Relaxed structures from a DFT study of Ga on Se's site in free-standing monolayer GaSe

They can include metastable forms and reference structures, such as a clean host or a free molecule. Learned potentials proposed many of the starting structures, and made any amorphous part.

A slab (Ga73Se71, net moment 1 μB), relaxed in HSE06:
144
Lattice="22.6561 0 0 -11.328 19.6207 0 0 0 21" pbc="T T F"
Se 3.767 2.165 8.138
Se 7.541 2.179 8.106
Se 11.318 2.178 8.089
Se 15.09 2.182 8.088
Se 18.853 2.176 8.071
Se 1.871 5.449 8.138
Se 5.647 5.441 8.124
Se 9.428 5.447 8.092
Se 13.207 5.449 8.079
Se -1.894 5.484 8.061
Se 16.99 5.452 8.094
Se -3.78 8.736 8.08
Se 0.001 8.716 8.121
Se 3.769 8.711 8.107
Se 7.543 8.713 8.093
Se 11.319 8.716 8.078
Se 15.098 8.721 8.071
Se -5.659 11.995 8.069
Se -1.883 11.994 8.09
Se 1.89 11.99 8.097
Se 5.658 11.984 8.091
Se 9.435 11.985 8.082
Se 13.213 11.987 8.073
Se -7.542 15.251 8.082
Se -3.77 15.263 8.09
Se 0.005 15.263 8.092
Se 3.779 15.263 8.094
Se 7.548 15.251 8.091
Se 11.328 15.26 8.097
Se -9.415 18.513 8.068
Se -5.667 18.533 8.122
Se -1.888 18.532 8.096
Se 1.891 18.532 8.094
Se 5.674 18.537 8.115
Se 9.426 18.514 8.078
Se -0.055 2.154 8.294
Ga 11.331 0 9.246
Ga 15.104 0.006 9.25
Ga 9.436 3.269 9.248
Ga 13.206 3.273 9.238
Ga 16.981 3.265 9.244
Ga 11.322 6.54 9.235
Ga 15.095 6.544 9.231
Ga -3.778 6.558 9.235
Ga -1.897 9.818 9.247
Ga 5.661 9.808 9.249
Ga 9.436 9.807 9.236
Ga 13.21 9.808 9.226
Ga 16.982 9.819 9.225
Ga -3.776 13.08 9.237
Ga 0.003 13.084 9.246
Ga 3.778 13.083 9.248
Ga 7.549 13.073 9.241
Ga 11.326 13.073 9.233
Ga 15.106 13.07 9.226
Ga -9.426 16.342 9.238
Ga -5.661 16.339 9.249
Ga 9.431 16.346 9.248
Ga -1.883 16.351 9.246
Ga 1.892 16.353 9.247
Ga 7.559 -0.001 9.259
Ga 18.898 0.013 9.258
Ga 1.886 3.269 9.277
Ga 5.662 3.262 9.276
Ga 20.636 3.352 9.308
Ga -0.03 6.536 9.277
Ga 3.767 6.542 9.278
Ga 7.548 6.538 9.254
Ga 1.89 9.816 9.259
Ga 5.669 16.348 9.251
Ga 11.333 19.481 9.309
Ga -7.568 19.598 9.279
Ga 11.339 0 11.703
Ga 15.11 0.009 11.705
Ga 18.918 0.025 11.721
Ga 5.705 3.266 11.734
Ga 9.451 3.271 11.704
Ga 13.206 3.274 11.694
Ga 16.969 3.272 11.702
Ga -0.026 6.549 11.739
Ga 7.557 6.543 11.71
Ga 11.325 6.542 11.692
Ga 15.09 6.548 11.686
Ga -3.806 6.601 11.694
Ga 3.79 6.573 11.735
Ga -1.9 9.826 11.703
Ga 1.893 9.827 11.714
Ga 5.669 9.819 11.705
Ga 9.439 9.808 11.693
Ga 13.209 9.808 11.683
Ga 16.975 9.83 11.68
Ga -3.775 13.08 11.694
Ga 0.004 13.088 11.702
Ga 3.781 13.089 11.704
Ga 7.551 13.072 11.696
Ga 11.328 13.067 11.688
Ga 15.112 13.056 11.681
Ga -9.402 16.295 11.697
Ga -5.655 16.331 11.704
Ga -1.878 16.349 11.702
Ga 9.432 16.334 11.707
Ga 1.896 16.355 11.703
Ga 5.675 16.353 11.706
Ga -7.551 19.593 11.741
Ga -3.757 19.617 11.714
Ga 2.081 3.369 11.75
Ga 20.627 3.455 11.772
Ga 11.427 19.411 11.775
Ga -0.071 2.146 12.246
Se 13.209 5.455 12.845
Se 16.977 5.467 12.836
Se 11.326 8.72 12.844
Se 15.096 8.727 12.837
Se -5.664 11.991 12.847
Se 9.441 11.983 12.847
Se 13.218 11.981 12.838
Se 11.336 15.242 12.84
Se 5.681 18.542 12.845
Se 3.841 2.16 12.922
Se 7.585 2.174 12.878
Se 11.331 2.181 12.857
Se 15.078 2.188 12.858
Se 18.821 2.2 12.898
Se 1.9 5.504 12.918
Se 5.672 5.454 12.875
Se 9.444 5.451 12.856
Se -1.957 5.589 12.935
Se -0.002 8.745 12.859
Se 3.785 8.749 12.879
Se 7.555 8.724 12.857
Se -3.808 8.77 12.853
Se -1.886 12.002 12.854
Se 1.891 12.005 12.862
Se 5.665 11.993 12.858
Se -7.523 15.209 12.855
Se 7.547 15.238 12.86
Se -3.763 15.255 12.854
Se 0.008 15.265 12.857
Se 3.782 15.268 12.858
Se -9.35 18.403 12.939
Se -5.639 18.515 12.861
Se -1.871 18.526 12.861
Se 1.897 18.532 12.857
Se 9.431 18.481 12.898

A slab (Ga73Se71, charge -1), relaxed in r2SCAN+rVV10:
144
Lattice="22.5035 0 0 -11.2517 19.4886 0 0 0 21" pbc="T T F"
Se 3.751 2.156 8.1
Se 7.502 2.164 8.087
Se 11.252 2.161 8.072
Se 15.002 2.164 8.088
Se 18.756 2.159 8.108
Se -1.87 5.414 8.106
Se 1.868 5.418 8.099
Se 5.613 5.405 8.103
Se 9.374 5.412 8.071
Se 13.13 5.412 8.071
Se 16.89 5.406 8.104
Se -0.001 8.644 8.126
Se -3.75 8.662 8.087
Se 3.75 8.663 8.086
Se 7.498 8.66 8.07
Se 11.252 8.661 8.064
Se 15.004 8.659 8.071
Se -5.623 11.912 8.071
Se -1.874 11.907 8.085
Se 1.873 11.907 8.085
Se 5.622 11.913 8.071
Se 9.377 11.913 8.071
Se 13.126 11.913 8.072
Se -7.5 15.158 8.087
Se -3.752 15.161 8.086
Se 0 15.158 8.084
Se 3.752 15.161 8.086
Se 7.5 15.159 8.088
Se 11.251 15.172 8.104
Se -9.374 18.411 8.109
Se -5.642 18.414 8.127
Se -1.879 18.405 8.085
Se 1.878 18.405 8.086
Se 5.641 18.415 8.128
Se 9.373 18.412 8.108
Se 0 2.165 8.367
Ga 11.252 -0.001 9.239
Ga 9.378 3.246 9.233
Ga 13.125 3.246 9.233
Ga 7.495 6.492 9.234
Ga 11.252 6.495 9.225
Ga 15.008 6.492 9.236
Ga -5.625 9.746 9.233
Ga 5.625 9.747 9.232
Ga 9.375 9.745 9.224
Ga 13.128 9.744 9.225
Ga -7.499 12.992 9.233
Ga -3.751 12.992 9.239
Ga -0.001 12.991 9.242
Ga 3.75 12.993 9.239
Ga 7.499 12.992 9.233
Ga 11.251 12.999 9.236
Ga -1.877 16.241 9.243
Ga 1.876 16.241 9.243
Ga 3.722 0.016 9.296
Ga 7.5 0.004 9.254
Ga 15.003 0.004 9.255
Ga 18.78 0.015 9.297
Ga 5.614 3.23 9.26
Ga 16.889 3.231 9.262
Ga -3.732 6.495 9.262
Ga 0 6.465 9.292
Ga 3.73 6.495 9.259
Ga -1.879 9.741 9.254
Ga 1.878 9.741 9.254
Ga -5.631 16.239 9.255
Ga 5.63 16.239 9.255
Ga -9.368 16.257 9.262
Ga 9.368 16.259 9.262
Ga 1.967 3.301 9.399
Ga 20.543 3.298 9.412
Ga 11.251 19.391 9.415
Ga 3.729 0.014 11.738
Ga 7.51 0.003 11.684
Ga 11.251 -0.001 11.672
Ga 14.992 0.004 11.685
Ga 18.775 0.011 11.739
Ga 5.655 3.234 11.692
Ga 9.391 3.247 11.662
Ga 13.111 3.248 11.663
Ga 16.846 3.234 11.694
Ga -3.756 6.53 11.694
Ga 0.001 6.47 11.735
Ga 3.752 6.528 11.691
Ga 7.503 6.497 11.664
Ga 11.251 6.498 11.656
Ga 15 6.497 11.666
Ga 1.883 9.75 11.684
Ga 9.378 9.743 11.655
Ga 13.125 9.743 11.656
Ga -5.634 9.757 11.662
Ga -1.883 9.75 11.684
Ga 5.632 9.757 11.662
Ga -7.494 12.979 11.663
Ga -3.751 12.993 11.671
Ga -0.001 12.994 11.673
Ga 3.749 12.993 11.672
Ga 7.492 12.979 11.663
Ga 11.251 12.99 11.666
Ga -9.349 16.218 11.694
Ga -5.625 16.23 11.684
Ga -1.874 16.239 11.674
Ga 1.874 16.239 11.674
Ga 5.624 16.231 11.685
Ga 9.349 16.22 11.694
Ga 1.982 3.31 11.85
Ga 20.518 3.311 11.864
Ga 11.251 19.362 11.868
Ga -0.002 2.166 12.391
Se 7.551 2.167 12.842
Se 11.251 2.165 12.829
Se 14.95 2.168 12.844
Se 5.64 5.422 12.827
Se 9.383 5.417 12.819
Se 13.118 5.417 12.819
Se 16.861 5.422 12.831
Se -3.778 8.705 12.843
Se 0 8.682 12.836
Se 3.777 8.703 12.841
Se 7.507 8.666 12.818
Se 11.251 8.661 12.815
Se 14.995 8.666 12.819
Se -5.626 11.91 12.83
Se -1.875 11.92 12.836
Se 1.874 11.92 12.835
Se 5.625 11.909 12.83
Se 9.375 11.9 12.819
Se 13.127 11.901 12.819
Se -7.477 15.112 12.844
Se 7.477 15.112 12.843
Se 11.251 15.139 12.831
Se -3.742 15.153 12.836
Se 0 15.157 12.832
Se 3.741 15.152 12.836
Se -5.608 18.395 12.837
Se -1.867 18.4 12.836
Se 1.865 18.4 12.837
Se 5.607 18.395 12.838
Se 3.871 2.16 12.931
Se 18.627 2.158 12.934
Se -1.931 5.526 12.932
Se 1.93 5.522 12.929
Se -9.307 18.3 12.933
Se 9.306 18.3 12.936

A slab (Ga73Se71, charge -1), relaxed in HSE06:
144
Lattice="22.6561 0 0 -11.328 19.6207 0 0 0 21" pbc="T T F"
Se 3.772 2.174 8.103
Se 7.551 2.179 8.08
Se 11.328 2.175 8.061
Se 15.105 2.179 8.08
Se 18.884 2.174 8.103
Se 5.65 5.442 8.097
Se 9.437 5.449 8.061
Se 13.219 5.449 8.061
Se 17.006 5.442 8.096
Se -1.881 5.451 8.103
Se 1.88 5.45 8.104
Se -3.774 8.72 8.079
Se 0 8.701 8.12
Se 3.774 8.72 8.08
Se 7.549 8.718 8.061
Se 11.328 8.72 8.054
Se 15.107 8.718 8.061
Se -5.66 11.993 8.061
Se -1.886 11.988 8.077
Se 1.886 11.988 8.078
Se 5.66 11.993 8.061
Se 9.44 11.994 8.061
Se 13.216 11.994 8.061
Se -7.551 15.262 8.079
Se -3.777 15.264 8.077
Se 0 15.261 8.075
Se 3.778 15.264 8.078
Se 7.552 15.263 8.081
Se 11.328 15.276 8.097
Se -9.437 18.537 8.105
Se -5.681 18.541 8.12
Se -1.892 18.53 8.077
Se 1.892 18.53 8.077
Se 5.681 18.54 8.121
Se 9.437 18.538 8.104
Se 0 2.181 8.372
Ga 7.551 0.004 9.24
Ga 11.328 0 9.223
Ga 15.105 0.004 9.241
Ga 5.652 3.253 9.249
Ga 9.442 3.268 9.216
Ga 13.215 3.268 9.216
Ga 17.004 3.254 9.248
Ga -3.756 6.539 9.248
Ga 3.756 6.538 9.249
Ga 7.546 6.536 9.22
Ga 11.328 6.539 9.208
Ga 15.111 6.537 9.219
Ga -5.663 9.813 9.216
Ga -1.891 9.807 9.24
Ga 1.891 9.807 9.241
Ga 5.663 9.813 9.216
Ga 9.439 9.811 9.208
Ga 13.217 9.811 9.208
Ga -7.549 13.08 9.216
Ga -3.776 13.081 9.223
Ga 0 13.08 9.228
Ga 3.776 13.081 9.223
Ga 7.549 13.08 9.216
Ga 11.328 13.088 9.22
Ga -5.668 16.35 9.24
Ga 5.668 16.35 9.241
Ga -9.431 16.369 9.25
Ga -1.889 16.351 9.228
Ga 1.889 16.351 9.228
Ga 9.432 16.37 9.25
Ga 3.749 0.016 9.286
Ga 18.907 0.016 9.286
Ga 0 6.51 9.286
Ga 1.976 3.321 9.406
Ga 20.681 3.321 9.406
Ga 11.328 19.522 9.408
Ga 7.562 0.003 11.695
Ga 11.328 -0.001 11.681
Ga 15.094 0.003 11.696
Ga 5.697 3.257 11.706
Ga 9.456 3.269 11.671
Ga 13.201 3.269 11.671
Ga 16.96 3.257 11.706
Ga 7.556 6.542 11.674
Ga 11.328 6.542 11.664
Ga 15.101 6.542 11.674
Ga -3.781 6.575 11.705
Ga 3.781 6.574 11.706
Ga -5.671 9.824 11.671
Ga -1.896 9.817 11.695
Ga 1.896 9.817 11.696
Ga 5.671 9.824 11.671
Ga 9.441 9.809 11.664
Ga 13.215 9.809 11.664
Ga -7.543 13.067 11.671
Ga -3.775 13.081 11.681
Ga 0 13.083 11.684
Ga 3.775 13.081 11.681
Ga 7.544 13.067 11.671
Ga 11.328 13.077 11.675
Ga -9.412 16.328 11.707
Ga -5.662 16.34 11.695
Ga -1.886 16.349 11.684
Ga 1.886 16.349 11.684
Ga 5.662 16.341 11.696
Ga 9.413 16.328 11.707
Ga 3.757 0.012 11.754
Ga 18.899 0.011 11.753
Ga 0.001 6.518 11.754
Ga 2.006 3.338 11.886
Ga 20.653 3.337 11.886
Ga 11.328 19.488 11.888
Ga 0.001 2.181 12.432
Se 7.606 2.182 12.847
Se 11.328 2.18 12.832
Se 15.051 2.182 12.847
Se 5.682 5.461 12.834
Se 9.449 5.453 12.821
Se 13.208 5.454 12.821
Se 16.974 5.461 12.834
Se 0 8.746 12.845
Se 7.559 8.726 12.821
Se 11.328 8.72 12.816
Se 15.097 8.726 12.821
Se -3.804 8.766 12.846
Se 3.804 8.765 12.847
Se -5.663 11.991 12.832
Se -1.888 12.002 12.839
Se 1.888 12.002 12.84
Se 5.664 11.99 12.832
Se 9.439 11.981 12.821
Se 13.218 11.981 12.821
Se -7.526 15.213 12.847
Se 7.527 15.213 12.847
Se 11.328 15.239 12.835
Se -3.765 15.255 12.839
Se 0 15.26 12.837
Se 3.766 15.255 12.84
Se -5.642 18.518 12.844
Se -1.878 18.524 12.839
Se 1.878 18.524 12.84
Se 5.642 18.518 12.845
Se 3.91 2.172 12.946
Se 18.748 2.171 12.943
Se -1.947 5.569 12.943
Se 1.947 5.57 12.945
Se -9.365 18.42 12.944
Se 9.366 18.42 12.944

A slab (Ga73Se71, charge -2, net moment 1 μB), relaxed in r2SCAN+rVV10:
144
Lattice="22.5035 0 0 -11.2517 19.4886 0 0 0 21" pbc="T T F"
Se 7.492 2.163 7.99
Se 11.252 2.161 7.967
Se 15.013 2.163 7.989
Se 5.605 5.401 8.004
Se 9.37 5.41 7.967
Se 13.135 5.411 7.967
Se 16.9 5.401 8.004
Se 0.001 8.638 8.031
Se -3.743 8.654 7.99
Se 3.744 8.654 7.989
Se 7.496 8.656 7.967
Se 11.252 8.661 7.957
Se 15.009 8.656 7.967
Se -5.622 11.912 7.967
Se -1.873 11.904 7.983
Se 1.874 11.904 7.983
Se 5.623 11.911 7.967
Se 9.378 11.917 7.967
Se 13.127 11.916 7.967
Se -7.504 15.168 7.99
Se -3.754 15.162 7.983
Se 0.001 15.158 7.98
Se 3.755 15.162 7.982
Se 7.505 15.168 7.989
Se 11.253 15.182 8.004
Se -5.646 18.417 8.03
Se -1.881 18.407 7.983
Se 1.882 18.407 7.982
Se 5.647 18.418 8.031
Se 3.724 2.161 8.054
Se 18.782 2.16 8.053
Se -1.857 5.392 8.052
Se 1.859 5.392 8.055
Se -9.388 18.433 8.057
Se 9.388 18.431 8.054
Se 0 2.166 8.264
Ga 11.253 -0.001 9.133
Ga 9.371 3.241 9.128
Ga 13.134 3.241 9.127
Ga 7.484 6.485 9.133
Ga 11.252 6.492 9.116
Ga 15.021 6.486 9.132
Ga -5.617 9.743 9.127
Ga 5.618 9.742 9.128
Ga 9.374 9.746 9.116
Ga 13.131 9.746 9.115
Ga -7.498 13 9.127
Ga -3.749 12.992 9.133
Ga 0 12.989 9.137
Ga 3.751 12.992 9.133
Ga 7.499 13 9.127
Ga 11.252 13.012 9.132
Ga -1.878 16.242 9.137
Ga 1.879 16.242 9.137
Ga 3.723 0.016 9.231
Ga 7.493 0.003 9.158
Ga 15.011 0.003 9.157
Ga 18.783 0.015 9.23
Ga 5.599 3.229 9.176
Ga 16.906 3.228 9.175
Ga -3.719 6.482 9.176
Ga 0 6.463 9.23
Ga 3.722 6.483 9.176
Ga -1.873 9.735 9.157
Ga 1.875 9.735 9.158
Ga -5.632 16.246 9.157
Ga 5.634 16.246 9.156
Ga -9.373 16.273 9.176
Ga 9.374 16.273 9.175
Ga 1.912 3.268 9.416
Ga 20.593 3.27 9.416
Ga 11.25 19.451 9.42
Ga 11.252 6.495 11.546
Ga 9.376 9.745 11.546
Ga 13.129 9.744 11.546
Ga 7.505 0.002 11.589
Ga 14.999 0.002 11.588
Ga 5.632 3.227 11.606
Ga 9.385 3.242 11.557
Ga 13.12 3.242 11.556
Ga 16.874 3.225 11.605
Ga -3.733 6.51 11.605
Ga 3.734 6.511 11.606
Ga 7.491 6.489 11.563
Ga 15.014 6.49 11.562
Ga -1.878 9.746 11.589
Ga 1.88 9.746 11.589
Ga -5.624 9.754 11.556
Ga 5.625 9.753 11.557
Ga -7.491 12.988 11.557
Ga -3.749 12.993 11.565
Ga 0.001 12.993 11.568
Ga 3.75 12.993 11.565
Ga 7.493 12.988 11.556
Ga 11.252 13.004 11.563
Ga -9.354 16.246 11.606
Ga -5.625 16.236 11.589
Ga -1.874 16.24 11.568
Ga 1.876 16.24 11.568
Ga 5.627 16.236 11.587
Ga 9.356 16.246 11.605
Ga 0.001 19.487 11.565
Ga 3.732 0.012 11.672
Ga 18.775 0.011 11.671
Ga 0 6.472 11.672
Ga -0.001 0.081 11.893
Ga -1.804 3.208 11.888
Ga 1.807 3.205 11.888
Se 7.554 2.167 12.742
Se 11.253 2.165 12.72
Se 14.951 2.167 12.741
Se 5.641 5.422 12.738
Se 9.385 5.416 12.708
Se 13.12 5.416 12.708
Se 16.864 5.421 12.737
Se -3.778 8.705 12.741
Se 3.779 8.705 12.743
Se 7.508 8.666 12.708
Se 11.252 8.661 12.702
Se 14.997 8.666 12.708
Se -5.625 11.91 12.72
Se -1.875 11.924 12.73
Se 1.877 11.925 12.73
Se 5.626 11.909 12.719
Se 9.376 11.901 12.708
Se 13.129 11.901 12.708
Se -7.476 15.111 12.742
Se -3.737 15.149 12.73
Se 3.739 15.149 12.73
Se 7.477 15.111 12.741
Se 11.252 15.14 12.738
Se 0.001 15.157 12.724
Se -1.861 18.399 12.73
Se 1.863 18.398 12.73
Se 18.629 2.151 12.849
Se -1.926 5.529 12.85
Se 1.926 5.527 12.848
Se 0.001 8.702 12.754
Se -9.301 18.304 12.848
Se -5.59 18.384 12.754
Se 5.591 18.385 12.752
Se 3.878 2.151 12.85
Se 9.301 18.302 12.85
Ga 0.001 2.167 13.043

A slab (Ga73Se71, charge -2, net moment 1 μB), relaxed in r2SCAN+rVV10:
144
Lattice="22.5035 0 0 -11.2517 19.4886 0 0 0 21" pbc="T T F"
Se -0.04 2.145 7.696
Se 3.718 2.151 7.723
Se 7.483 2.163 7.704
Se 11.248 2.167 7.696
Se 15.01 2.169 7.698
Se 18.78 2.18 7.733
Se -1.868 5.413 7.7
Se 1.847 5.391 7.723
Se 5.597 5.396 7.708
Se 9.359 5.407 7.698
Se 13.122 5.41 7.69
Se 16.883 5.41 7.684
Se 3.741 8.646 7.705
Se 7.487 8.649 7.698
Se -3.747 8.668 7.677
Se 0.004 8.663 7.695
Se 11.241 8.655 7.685
Se 14.999 8.659 7.676
Se -5.62 11.913 7.667
Se -1.866 11.915 7.684
Se 1.884 11.914 7.691
Se 5.626 11.905 7.697
Se 9.371 11.907 7.691
Se 13.123 11.909 7.677
Se -7.493 15.158 7.677
Se -3.741 15.162 7.684
Se 0.013 15.164 7.689
Se 3.766 15.167 7.698
Se 7.509 15.164 7.699
Se 11.252 15.164 7.686
Se -9.372 18.412 7.702
Se -5.621 18.407 7.696
Se -1.866 18.41 7.691
Se 1.892 18.413 7.698
Se 5.649 18.419 7.707
Se 9.404 18.423 7.737
Ga -3.729 6.488 8.843
Ga 11.242 6.487 8.845
Ga 15.015 6.487 8.839
Ga -5.62 9.745 8.827
Ga -1.869 9.74 8.844
Ga 9.364 9.74 8.845
Ga 13.125 9.743 8.833
Ga -7.497 12.997 8.827
Ga -3.746 12.994 8.834
Ga 0.008 12.996 8.844
Ga 11.251 13.008 8.84
Ga -5.625 16.246 8.844
Ga -1.868 16.244 8.844
Ga -9.372 16.262 8.844
Ga 11.262 0 8.851
Ga 15.029 0.007 8.861
Ga 18.787 0.021 8.893
Ga 5.577 3.223 8.877
Ga 9.359 3.237 8.855
Ga 13.135 3.241 8.851
Ga 16.908 3.242 8.867
Ga -0.015 6.487 8.886
Ga 3.705 6.465 8.878
Ga 7.467 6.476 8.857
Ga 1.87 9.741 8.856
Ga 5.608 9.734 8.856
Ga 3.756 13 8.851
Ga 7.5 13.003 8.852
Ga 1.89 16.248 8.851
Ga 5.646 16.26 8.862
Ga 9.388 16.27 8.869
Ga -7.514 19.48 8.886
Ga -3.754 19.484 8.855
Ga 0.029 0.031 9.008
Ga 1.803 3.205 8.958
Ga -1.84 3.259 9.013
Ga 11.267 0 11.282
Ga 15.039 0.011 11.294
Ga 18.823 0.042 11.325
Ga 5.537 3.206 11.309
Ga 9.354 3.234 11.286
Ga 13.138 3.24 11.282
Ga 16.938 3.238 11.295
Ga 3.669 6.436 11.309
Ga -3.737 6.51 11.271
Ga -0.008 6.495 11.325
Ga 7.458 6.47 11.288
Ga 11.239 6.486 11.275
Ga 15.014 6.487 11.269
Ga -1.872 9.746 11.277
Ga 1.873 9.748 11.287
Ga 5.603 9.731 11.287
Ga 9.362 9.738 11.276
Ga 13.124 9.742 11.263
Ga -5.624 9.754 11.257
Ga -7.491 12.988 11.257
Ga -3.745 12.994 11.265
Ga 0.009 12.998 11.275
Ga 3.759 13.004 11.283
Ga 7.501 13.007 11.284
Ga 11.25 13.008 11.271
Ga -9.356 16.244 11.272
Ga -5.621 16.24 11.277
Ga -1.865 16.244 11.275
Ga 1.892 16.249 11.282
Ga 5.653 16.266 11.295
Ga 9.4 16.301 11.298
Ga -7.502 19.48 11.325
Ga -3.746 19.484 11.287
Ga 1.419 2.977 11.39
Ga 0.18 0.318 11.484
Ga -1.516 3.237 11.491
Se 3.68 2.147 12.444
Se 7.488 2.158 12.442
Se 11.25 2.166 12.437
Se 15.008 2.176 12.443
Se 18.797 2.203 12.444
Se 1.823 5.355 12.442
Se 5.594 5.394 12.449
Se 9.362 5.408 12.434
Se 13.123 5.416 12.427
Se 16.878 5.428 12.431
Se -3.769 8.697 12.424
Se 0.002 8.7 12.448
Se 3.737 8.651 12.442
Se 7.49 8.651 12.435
Se 11.247 8.658 12.425
Se 15 8.666 12.415
Se -5.622 11.911 12.421
Se -1.871 11.923 12.426
Se 1.884 11.926 12.437
Se 5.626 11.907 12.438
Se 9.377 11.904 12.428
Se 13.13 11.906 12.415
Se -7.478 15.123 12.425
Se -3.735 15.153 12.426
Se 0.012 15.164 12.433
Se 3.765 15.168 12.439
Se 7.515 15.159 12.445
Se 11.265 15.152 12.433
Se -5.589 18.386 12.448
Se -1.855 18.403 12.437
Se 1.892 18.412 12.439
Se 9.436 18.433 12.442
Se -1.914 5.521 12.483
Se -9.301 18.318 12.483
Se 5.651 18.42 12.453
Ga -0.137 2.083 13.333

A slab (Ga73Se71, charge -2, net moment 1 μB), relaxed in HSE06:
144
Lattice="22.6561 0 0 -11.328 19.6207 0 0 0 21" pbc="T T F"
Se 11.329 2.175 7.94
Se 9.435 5.448 7.942
Se 13.222 5.448 7.943
Se 7.548 8.717 7.942
Se 11.328 8.721 7.934
Se 15.109 8.717 7.943
Se -5.66 11.993 7.94
Se 5.66 11.993 7.94
Se 9.441 11.997 7.943
Se 13.215 11.997 7.943
Se 3.75 2.176 8.023
Se 7.545 2.177 7.962
Se 15.112 2.178 7.963
Se 18.907 2.176 8.024
Se -1.871 5.43 8.023
Se 1.871 5.43 8.023
Se 5.644 5.439 7.976
Se 17.012 5.439 7.977
Se -3.77 8.716 7.963
Se 0 8.701 8.001
Se 3.77 8.716 7.962
Se -1.886 11.987 7.957
Se 1.886 11.987 7.957
Se -7.553 15.269 7.963
Se -3.778 15.265 7.958
Se 0 15.261 7.955
Se 3.778 15.265 7.958
Se 7.554 15.269 7.963
Se 11.328 15.284 7.977
Se -5.681 18.541 8.002
Se -1.892 18.531 7.958
Se 1.893 18.531 7.958
Se 5.682 18.541 8.002
Se -9.45 18.556 8.026
Se 9.45 18.556 8.024
Se 0 2.18 8.232
Ga 7.545 0.003 9.123
Ga 11.328 0 9.101
Ga 15.112 0.003 9.123
Ga 5.637 3.25 9.139
Ga 17.019 3.25 9.14
Ga 9.436 3.264 9.095
Ga 13.221 3.264 9.095
Ga -3.745 6.528 9.14
Ga 3.745 6.528 9.139
Ga 7.535 6.53 9.1
Ga 11.328 6.537 9.086
Ga 15.122 6.531 9.1
Ga -5.656 9.81 9.095
Ga -1.886 9.803 9.123
Ga 1.887 9.803 9.123
Ga 5.656 9.81 9.094
Ga 9.437 9.813 9.086
Ga 13.22 9.813 9.086
Ga -7.548 13.088 9.095
Ga -3.775 13.081 9.101
Ga 0 13.078 9.106
Ga 3.776 13.081 9.101
Ga 7.548 13.088 9.095
Ga 11.328 13.101 9.101
Ga -9.436 16.384 9.14
Ga -5.67 16.356 9.123
Ga -1.89 16.352 9.106
Ga 1.89 16.352 9.106
Ga 5.671 16.356 9.123
Ga 9.436 16.384 9.14
Ga 3.75 0.016 9.193
Ga 18.907 0.015 9.193
Ga 0 6.51 9.192
Ga 1.923 3.29 9.382
Ga 20.735 3.29 9.384
Ga 11.327 19.583 9.385
Ga 9.45 3.264 11.549
Ga 13.207 3.264 11.549
Ga 11.328 6.539 11.541
Ga -5.663 9.822 11.549
Ga 5.663 9.822 11.549
Ga 9.439 9.811 11.541
Ga 13.217 9.811 11.542
Ga -7.541 13.076 11.549
Ga 7.542 13.075 11.549
Ga 7.558 0.002 11.579
Ga 11.328 -0.001 11.558
Ga 15.099 0.002 11.579
Ga 5.671 3.248 11.593
Ga 16.986 3.248 11.594
Ga 7.541 6.534 11.555
Ga 15.115 6.534 11.555
Ga -3.759 6.557 11.594
Ga 3.759 6.557 11.593
Ga -1.892 9.814 11.579
Ga 1.892 9.814 11.579
Ga -3.774 13.081 11.558
Ga 0 13.082 11.562
Ga 3.775 13.081 11.558
Ga 11.328 13.093 11.555
Ga -5.662 16.345 11.579
Ga 5.663 16.345 11.579
Ga -9.417 16.356 11.594
Ga -1.886 16.35 11.562
Ga 1.887 16.35 11.562
Ga 9.417 16.356 11.594
Ga 3.76 0.01 11.66
Ga 18.896 0.009 11.659
Ga 0 6.522 11.659
Ga -0.001 0.078 11.889
Ga -1.82 3.232 11.887
Ga 1.82 3.231 11.885
Se 7.605 2.182 12.725
Se 11.328 2.179 12.707
Se 15.052 2.182 12.725
Se 5.677 5.458 12.719
Se 9.447 5.452 12.694
Se 13.209 5.453 12.695
Se 16.979 5.458 12.719
Se 7.557 8.725 12.694
Se 11.328 8.72 12.69
Se 15.099 8.726 12.695
Se -3.803 8.766 12.725
Se 0 8.765 12.737
Se 3.803 8.765 12.725
Se -5.663 11.991 12.708
Se -1.888 12.006 12.716
Se 1.889 12.006 12.716
Se 5.663 11.991 12.707
Se 9.438 11.983 12.695
Se 13.218 11.983 12.695
Se -7.526 15.214 12.725
Se 7.527 15.214 12.725
Se 11.328 15.245 12.72
Se -3.762 15.252 12.716
Se 0 15.261 12.712
Se 3.763 15.252 12.716
Se -5.625 18.509 12.737
Se -1.874 18.524 12.716
Se 1.874 18.524 12.716
Se 5.625 18.509 12.737
Se 3.909 2.163 12.833
Se 18.748 2.162 12.833
Se -1.938 5.575 12.833
Se 1.939 5.574 12.832
Se -9.357 18.425 12.833
Se 9.357 18.424 12.834
Ga 0.001 2.181 13.066
